Relaxed surfaces of Sn3Si2P6O25 (R-3)

Miller indices refer to the conventional cell with roughly a = 8.3 Å, c = 25.6 Å. A slab's termination, or an adsorbate's site, needn't be the most stable one. Unless it was free, the lattice is the bulk crystal's, which may come from another functional.

A (0001) slab (50 O, 12 P, 4 Si and 6 Sn atoms), relaxed in r2SCAN with the first 32 atoms held:
72
Lattice="8.2672 0 0 -4.1336 7.1596 0 0 0 30.7113" pbc="T T F"
O 4.134 2.387 11.528
Sn 0 0 11.875
O 1.345 3.78 12.364
O -1.533 4.105 12.364
O 0.187 6.435 12.364
O 0.254 1.603 13.069
Si 4.134 2.387 13.116
O -2.873 6.138 13.069
O 2.619 6.578 13.069
P 1.196 2.721 13.461
P -2.375 4.764 13.461
P 1.179 6.834 13.461
O 5.114 1.225 13.678
O 2.637 2.118 13.678
O 4.649 3.817 13.678
O 0.776 3.286 14.795
O -1.676 4.845 14.795
O 0.9 6.188 14.795
Sn 0 4.773 15.916
O -0.9 3.358 17.036
O 1.676 4.701 17.036
O -0.776 6.26 17.036
O 1.496 0.268 18.154
O 7.287 1.162 18.154
O 3.618 5.73 18.154
P -1.179 2.712 18.371
P 2.375 4.783 18.371
P -1.196 6.825 18.371
Si 0 0 18.716
O 3.88 0.784 18.762
O 5.648 2.968 18.762
O 2.873 3.408 18.762
Sn 0 0 7.054
O -0.807 1.507 8.238
O 3.232 5.707 8.238
O -2.425 7.105 8.238
O 3.641 0.948 9.387
O 5.626 2.68 9.387
O 3.134 3.532 9.387
P 2.385 0.007 9.586
P 7.069 2.062 9.586
P 2.947 5.091 9.586
Si 4.134 2.387 9.945
O -0.247 3.174 9.98
O 1.509 5.359 9.98
O -1.262 5.787 9.98
O 1.536 0.661 10.681
O 6.927 0.999 10.681
O 3.939 5.499 10.681
Sn 0 4.773 11.181
O -0.191 3.115 19.47
O 1.531 5.437 19.47
O -1.34 5.767 19.47
Sn 4.134 2.387 19.95
O 0 0 20.306
Sn 0 4.773 20.665
O 5.488 1.366 21.087
O 2.573 1.724 21.087
O 4.34 4.07 21.087
Si 0 0 21.9
O 1.273 3.751 21.857
O -1.522 4.182 21.857
O 0.249 6.387 21.857
P 5.324 0.363 22.243
P 1.786 2.368 22.243
P 5.291 4.429 22.243
O 0.534 1.427 22.454
O -3.165 5.983 22.454
O 2.631 6.909 22.454
O 4.863 1.014 23.524
O 2.58 2.441 23.524
O 4.958 3.705 23.524

A (2-1-16) slab (100 O, 24 P, 8 Si and 12 Sn atoms), relaxed in r2SCAN with the first 58 atoms held:
144
Lattice="12.967 0 0 -5.2708 13.3138 0 0 0 26.6585" pbc="T T F"
O 5.291 11.044 11.064
O 3.236 0.992 11.38
P 8.467 2.992 11.37
O 4.337 3.215 11.419
O 8.322 8.35 11.373
O 3.179 12.305 11.388
P 4.7 12.477 11.358
Sn 5.63 4.796 11.587
O 6.866 6.383 11.686
P 6.943 7.892 11.78
Sn -2.845 9.141 11.825
O 3.638 9.141 11.825
P 0.334 10.389 11.87
O 0.41 11.898 11.964
Sn 6.917 0.172 12.063
O 8.21 1.752 12.231
P 4.08 1.975 12.28
O 9.311 3.975 12.27
P 2.576 5.804 12.292
O 4.098 5.976 12.262
O -1.045 9.931 12.276
O 1.986 7.237 12.585
O 5.357 1.278 12.697
O 5.259 12.974 12.674
Si 2.563 8.715 12.914
O 1.328 9.764 12.924
O 6.495 8.424 13.144
O -2.509 7.752 13.248
O -3.657 10.419 13.158
O 2.089 4.916 13.41
O 3.237 2.249 13.501
O 6.052 4.244 13.514
O 11.219 2.904 13.735
Si 9.984 3.952 13.745
O 7.19 11.39 13.962
O 2.018 13.007 13.984
O 10.562 5.431 14.073
O 0.625 2.737 14.382
O 8.449 6.691 14.396
P 9.971 6.864 14.366
O 3.236 8.693 14.388
P 8.467 10.692 14.378
O 4.337 10.916 14.428
Sn 5.63 12.496 14.596
O 12.137 0.77 14.694
P -0.753 2.279 14.788
Sn 2.425 3.527 14.834
O 8.909 3.527 14.834
P 5.604 4.775 14.879
O 5.681 6.284 14.973
Sn 6.917 7.872 15.072
O 8.21 9.452 15.239
P 7.847 0.19 15.301
O 9.369 0.363 15.271
O 4.226 4.317 15.285
P 4.08 9.675 15.289
O -3.656 11.675 15.279
O 7.256 1.623 15.594
O 4.074 8.479 6.958
O 5.202 5.399 7.182
O 6.348 0.985 7.568
O 1.908 9.43 7.765
O -3.177 10.902 7.804
O 12.167 1.902 8.076
P 3.236 8.649 8.128
O -0.951 8.682 8.345
O 8.76 0.718 8.386
P 4.743 4.787 8.411
P 7.333 0.205 8.535
O 3.186 4.491 8.493
O -2.075 6.401 8.508
O 5.443 3.3 8.573
O 1.83 12.058 8.586
Si 5.422 1.744 8.724
O 0.473 4.043 8.737
Sn 0.334 10.133 8.675
O 3.936 1.212 8.892
O 2.84 7.381 8.951
Sn 1.717 5.717 9.104
P -2.634 11.266 9.1
O -1.035 11.503 9.103
Sn 10.531 1.626 9.215
P 0.09 2.667 9.198
P -1.267 7.387 9.225
O 3.949 9.573 9.262
O 1.398 1.878 9.54
O 0.201 6.853 9.586
O -3.136 12.736 9.556
Si 2.669 0.882 9.838
O 5.157 5.42 9.755
O 6.555 0.938 9.857
O 9.239 2.789 10.076
O 5.303 13.303 10.24
O -3.027 10.465 10.342
O -0.915 2.556 10.361
O -1.8 7.886 10.593
O 0.894 9.859 10.556
O 5.943 8.527 10.735
Si 4.685 9.543 10.683
O 7.171 3.638 10.965
O 2.003 5.259 11.003
O -2.423 7.409 15.655
O 5.376 9.029 15.693
O 6.604 4.141 15.923
Si 7.862 3.125 15.975
O 11.653 2.809 16.102
O 1.381 4.782 16.065
O 2.607 2.202 16.316
O 0.495 10.112 16.297
O 1.973 12.679 16.419
O 3.308 9.878 16.583
O 5.992 11.73 16.802
Si -3.089 11.785 16.82
O 7.39 7.247 16.903
O -0.621 5.815 17.073
O -1.818 10.789 17.119
O -2.555 13.245 17.103
O 8.598 3.094 17.397
P 0.847 5.28 17.433
Sn 2.016 11.042 17.443
P -0.509 10 17.46
O 0.615 1.164 17.555
P 2.215 1.402 17.558
Sn -2.137 6.95 17.554
O 9.707 5.287 17.708
O -4.356 11.456 17.767
O -0.893 8.624 17.921
Si 7.125 10.924 17.935
Sn -0.753 2.534 17.983
O 10.717 0.609 18.073
O 7.104 9.368 18.085
P 5.214 12.462 18.123
O 1.655 6.266 18.15
P 7.804 7.88 18.248
O 9.361 8.176 18.166
O 0.531 3.986 18.313
O 3.787 11.949 18.273
P 9.312 4.018 18.531
O 0.38 10.765 18.583
O 2.757 1.765 18.855
O 10.639 3.237 18.893
O 6.2 11.683 19.09
O 7.345 7.268 19.476
O 8.473 4.189 19.7

A (10-17) slab (100 O, 24 P, 8 Si and 12 Sn atoms), relaxed in r2SCAN with the first 101 atoms held:
144
Lattice="8.2672 0 0 -4.1336 18.8705 0 0 0 32.3409" pbc="T T F"
O 1.261 16.05 11.396
P 2.954 9.016 11.626
P 1.759 17.449 11.689
O 4.321 15.459 11.882
O 0.516 18.388 11.937
Sn 0 14.59 11.979
O -0.254 10.905 12.176
O 3.233 7.824 12.507
O 3.153 10.287 12.539
P 1.196 0.386 12.639
Si 4.134 11.577 12.582
O -1.345 13.16 12.565
O 2.637 1.021 12.727
O 1.533 13.448 12.716
Sn 4.134 6.05 12.841
O 5.63 11.078 12.955
P -1.196 11.713 13.043
O 2.601 17.522 12.966
Si 4.134 0.522 13.1
O 5.114 1.812 13.142
O -2.788 17.81 13.117
O 5.034 4.276 13.175
O 0.254 1.195 13.506
O 3.618 12.582 13.744
Sn 4.134 16.38 13.703
O 2.458 5.465 13.799
O -0.187 15.511 13.799
P 2.375 13.521 13.993
P 5.313 3.083 14.055
O 2.873 14.92 14.285
O 6.752 3.128 14.521
O 4.909 6.845 14.524
O -0.776 11.592 14.487
O -2.619 15.31 14.49
O 0 18.654 14.506
O 1.261 3.517 14.726
P 1.759 4.917 15.019
P -1.179 15.354 14.956
O 4.321 2.927 15.212
O 1.676 12.973 15.212
Sn 0 2.058 15.308
O 0.516 5.856 15.267
O 3.88 17.243 15.506
O -0.9 14.162 15.837
O 6.922 0.628 15.894
O -0.981 16.626 15.869
Si 0 17.916 15.911
O 1.533 0.915 16.045
P 5.329 6.724 15.968
O -1.496 7.359 16.057
Sn 0 12.388 16.17
O 2.601 4.99 16.296
O 1.496 17.417 16.284
O 5.479 5.277 16.447
Si 0 6.86 16.429
P 2.938 18.051 16.373
O 0.981 8.15 16.472
O 0.9 10.614 16.504
O 4.388 7.533 16.835
Sn 4.134 3.848 17.033
O 3.618 0.05 17.074
O -0.187 2.979 17.129
O -1.676 11.803 17.129
P 2.375 0.989 17.322
P 1.179 9.421 17.385
O 2.873 2.388 17.615
O 5.648 2.778 17.82
O 0 6.122 17.835
O 3.358 17.931 17.817
O 2.619 9.466 17.851
O 0.776 13.184 17.854
O 5.394 9.856 18.055
P 7.088 2.822 18.285
P -2.375 11.255 18.348
O 1.676 0.44 18.542
O 0.187 9.265 18.542
Sn 4.134 8.396 18.638
O 4.649 12.194 18.596
O 3.88 4.711 18.835
O 7.367 1.63 19.166
O 7.287 4.093 19.198
Si 0 5.383 19.241
O 2.788 6.966 19.224
P 1.196 13.063 19.298
O 5.667 7.254 19.375
O 2.637 13.698 19.386
Sn 4.134 18.726 19.5
O 1.496 4.884 19.614
O -1.533 11.328 19.625
P 2.938 5.519 19.702
O 1.345 11.616 19.776
Si 4.134 13.199 19.759
O -3.153 14.488 19.802
O -3.233 16.952 19.834
O 0.254 13.871 20.165
O -0.516 6.388 20.404
Sn 0 10.186 20.362
O 3.946 9.317 20.458
P 6.508 7.327 20.652
P -2.954 15.76 20.715
O -1.261 8.726 20.945
O 5.457 9.699 7.64
O -1.037 11.426 7.563
O 0.827 13.322 7.772
P -2.15 10.816 8.366
O 5.044 11.913 8.791
P 1.321 13.019 9.121
O 2.833 13.504 9.262
O 1.537 11.463 9.438
Sn 4.148 18.585 9.408
Si 4.287 12.963 9.746
O -1.545 10.299 9.776
O -3.226 16.747 9.813
O -3.036 14.279 9.868
O 0.443 13.534 10.278
O 3.782 9.126 10.421
Sn 0.303 10.334 10.397
O 2.448 18.01 10.473
P -2.936 15.586 10.729
O 0.788 0.512 11.194
O 4.113 12.325 11.194
O -1.497 15.677 11.225
O 1.39 8.953 11.299
O -1.388 15.838 21.024
O 3.383 5.424 21.134
O 1.497 9.108 21.112
O 4.152 12.458 21.157
P 2.946 9.12 21.623
O 5.757 6.79 21.841
Sn -0.317 14.454 21.928
O 4.492 15.65 21.924
O -0.448 11.291 22.052
O 3.242 7.931 22.473
O 3.052 10.453 22.48
Si 3.973 11.767 22.588
O 1.512 14.404 22.605
O -1.573 13.352 22.884
O 5.446 11.289 23.104
P -1.329 11.802 23.197
O 3.196 12.807 23.558
P 2.092 13.843 23.995
O -0.792 11.555 24.558
O 0.972 13.22 24.801
O 2.673 14.934 24.823

A (10-14) slab (75 O, 18 P, 6 Si and 9 Sn atoms), relaxed in r2SCAN with the first 70 atoms held:
108
Lattice="8.2672 0 0 0 12.967 0 0 0 32.1097" pbc="T T F"
O 3.233 11.922 11.342
P 5.313 6.943 11.622
O 8.013 2.018 11.814
O 3.153 1.328 12.006
O 2.458 9.31 11.985
O 6.752 6.866 12.083
Si 4.134 2.563 12.378
O 1.261 7.19 12.381
O 5.63 1.986 12.611
Sn 0 5.63 12.569
O 4.321 6.495 12.699
O 6.922 4.098 12.768
P 7.072 2.576 12.859
O 1.533 4.337 12.988
P 1.759 8.467 13.023
O 4.909 10.458 13.041
O 0.516 9.311 13.504
O 3.618 3.236 13.76
O 7.492 2.089 14.224
P 2.375 4.08 14.241
O 2.601 8.21 14.276
P 5.329 9.971 14.405
O 5.479 8.449 14.496
O 8.08 6.052 14.565
Sn 4.134 6.917 14.695
O 6.771 10.562 14.654
O 2.873 5.357 14.883
Si 0 9.984 14.886
O 5.648 5.681 15.181
O 1.676 3.237 15.279
O 0.981 11.219 15.258
O 4.388 10.529 15.451
P 7.088 5.604 15.643
O 0.9 0.625 15.922
Sn 0 2.425 16.055
O 0 8.909 16.055
O 7.367 4.226 16.188
P 1.179 12.214 16.467
O 3.88 7.289 16.659
O 6.591 1.614 16.831
O 7.287 6.599 16.851
O 2.619 12.137 16.929
Si 0 7.834 17.224
O 5.394 12.461 17.226
Sn 4.134 10.901 17.414
O 1.496 7.256 17.456
O 0.187 11.766 17.545
O 2.788 9.369 17.614
P 2.938 7.847 17.704
O 5.667 9.608 17.833
P 5.892 0.771 17.869
O 0.776 2.762 17.886
O 4.649 1.615 18.35
O 7.751 8.507 18.606
O 6.734 0.514 19.122
O 3.358 7.36 19.069
P 6.508 9.351 19.087
O 1.345 0.753 19.342
P 1.196 2.275 19.251
O 3.946 11.323 19.411
O 2.637 2.865 19.499
Sn 0 12.188 19.541
Si 4.134 2.287 19.731
O 7.006 10.628 19.729
O 1.515 10.952 20.027
O 5.114 3.523 20.104
O 5.809 8.507 20.124
O 0.254 2.833 20.296
P 2.954 10.875 20.488
O 5.034 5.896 20.767
O 5.396 2.014 7.168
O 7.247 3.669 7.564
P 6.098 2.895 8.131
O 0.833 5.595 8.212
O 5.043 3.885 8.827
O 1.526 3.316 9.296
O 6.686 2.022 9.379
P 1.307 4.901 9.405
O 4.005 0.757 9.666
O 2.819 5.309 9.713
Sn 0.286 1.978 9.92
Si 4.273 4.653 10.002
O 1.514 0.458 10.292
O 5.179 5.946 10.43
P 3.05 0.382 10.701
O 0.42 5.061 10.667
O 5.061 8.334 11.049
Sn 4.111 10.13 11.237
O 4.135 3.677 11.257
O 4.132 1.174 20.852
Sn 4.157 7.688 20.872
O 3.206 9.484 21.06
P 5.218 4.469 21.409
O 7.848 12.757 21.443
O 3.089 11.872 21.68
O 6.753 4.393 21.817
Si 3.994 0.198 22.107
Sn 7.981 2.873 22.19
O 4.262 4.094 22.444
O 5.448 12.509 22.397
O 1.582 2.829 22.731
P 6.96 12.916 22.704
O 6.741 1.535 22.814
O 3.224 0.966 23.282
O 7.434 12.223 23.898
P 2.169 1.956 23.978
O 1.021 1.181 24.546
O 2.871 2.837 24.942

A (0001) slab (100 O, 24 P, 8 Si and 12 Sn atoms), relaxed in r2SCAN:
144
Lattice="8.2672 0 0 0 14.3192 0 0 0 31.8316" pbc="T T F"
Sn 8.264 0.004 7.06
O 7.465 1.52 8.227
O 7.365 12.862 8.222
O 1.716 14.263 8.217
O 3.301 5.836 8.31
O 5.699 7.106 8.314
O 3.388 8.509 8.324
O 3.639 0.975 9.368
O 5.629 2.695 9.389
O 3.144 3.572 9.38
O 7.738 8.091 9.404
O 1.497 9.782 9.379
O 7.286 10.682 9.381
P 2.396 0.018 9.565
P 7.067 2.073 9.576
P 2.963 5.133 9.599
P 6.469 7.166 9.607
P 2.94 9.168 9.603
P 7.089 12.235 9.569
Si 4.132 2.412 9.936
Si 8.266 9.523 9.945
O 8.026 3.175 9.981
O 1.509 5.381 9.981
O 6.971 5.781 9.997
O 3.876 10.312 9.968
O 5.651 12.501 9.967
O 2.892 12.961 9.96
O 1.539 0.667 10.656
O 6.922 1 10.661
O 8.083 12.655 10.658
O 3.91 5.484 10.761
O 5.681 7.815 10.759
O 2.777 8.182 10.774
Sn 8.264 4.773 11.18
Sn 4.137 11.929 11.161
O 4.116 2.397 11.522
O 0.011 9.542 11.534
Sn 0.002 -0.001 11.836
Sn 4.129 7.157 11.921
O 5.475 10.919 12.341
O 1.343 3.786 12.369
O 6.729 4.11 12.367
O 0.198 6.433 12.365
O 2.608 11.264 12.351
O 4.322 13.587 12.352
O 0.254 1.599 13.041
O 1.258 13.296 13.039
O 6.755 13.739 13.039
Si 4.126 2.387 13.108
O 5.399 6.139 13.11
O 2.619 6.571 13.12
O 4.388 8.759 13.116
Si 0.008 9.546 13.121
P 1.766 11.93 13.444
P 5.319 13.999 13.44
P 1.191 2.714 13.453
P 5.888 4.754 13.475
P 1.171 6.828 13.481
P 5.335 9.888 13.465
O 5.12 1.229 13.651
O 2.633 2.111 13.673
O 4.638 3.815 13.676
O 0.974 8.378 13.696
O 6.777 9.288 13.683
O 0.532 10.975 13.679
O 0.767 3.264 14.793
O 6.585 4.805 14.81
O 0.868 6.178 14.808
O 4.93 10.483 14.789
O 2.468 12.03 14.777
O 5.046 13.367 14.783
Sn 8.262 4.744 15.926
Sn 4.138 11.962 15.906
O 7.355 3.338 17.049
O 7.47 6.222 17.043
O 3.266 10.527 17.023
O 5.815 11.901 17.021
O 3.367 13.442 17.039
O 1.665 4.675 17.054
O 5.624 7.418 18.149
O 3.16 8.328 18.135
O 1.501 0.275 18.158
O 7.281 1.157 18.18
O 3.602 5.731 18.153
O 7.762 12.891 18.155
P 7.082 2.707 18.392
P 2.368 4.776 18.387
P 7.065 6.818 18.367
P 2.962 9.878 18.351
P 6.512 11.952 18.357
P 2.943 13.992 18.379
Si 0.008 -0.001 18.724
Si 4.126 7.16 18.711
O 8.012 7.947 18.716
O 1.514 10.134 18.711
O 7.002 10.567 18.722
O 3.879 0.788 18.791
O 5.645 2.966 18.793
O 2.875 3.409 18.793
O 8.079 3.118 19.48
O 1.526 5.442 19.481
O 6.926 5.787 19.491
O 3.935 10.272 19.466
O 5.672 12.595 19.465
O 2.791 12.92 19.463
Sn 0.005 9.548 19.911
Sn 4.132 2.387 19.996
O 4.123 7.163 20.297
O 0.017 14.309 20.309
Sn 8.264 4.776 20.67
Sn 4.137 11.933 20.652
O 1.356 8.524 21.058
O 6.72 8.891 21.072
O 0.223 11.222 21.071
O 5.479 1.387 21.17
O 2.595 1.719 21.175
O 4.318 4.051 21.173
O 5.43 10.925 21.835
O 1.242 3.745 21.872
O 6.75 4.205 21.864
O 0.257 6.393 21.863
Si 4.135 7.183 21.887
O 2.625 11.325 21.851
O 4.375 13.531 21.851
Si 0.002 14.294 21.896
P 1.193 7.538 22.229
P 5.931 9.54 22.225
P 1.17 11.573 22.232
P 5.334 0.314 22.256
P 1.737 2.368 22.267
P 5.311 4.471 22.262
O 4.663 8.615 22.427
O 6.771 14.011 22.443
O 0.495 1.412 22.464
O 5.115 6.023 22.45
O 2.637 6.924 22.452
O 0.989 13.134 22.452
O 0.745 8.197 23.508
O 6.702 9.599 23.518
O 0.833 10.87 23.522
O 4.936 0.867 23.604
O 2.417 2.443 23.615
O 5.035 3.844 23.61
Sn 4.136 2.383 24.772
